Relaxed crystal structures

XeCl2 (I4/mmm), relaxed in r2SCAN:
{"group": "I4/mmm", "cell": {"a": 5.641, "c": 8.964}, "sites": [["Xe", "2a", 0, 0, 0], ["Cl", "4e", 0, 0, 0.3881]]}

HgBr2 (I4/mmm), relaxed in r2SCAN:
{"group": "I4/mmm", "cell": {"a": 5.655, "c": 8.169}, "sites": [["Hg", "2a", 0, 0, 0], ["Br", "4e", 0, 0, 0.2948]]}
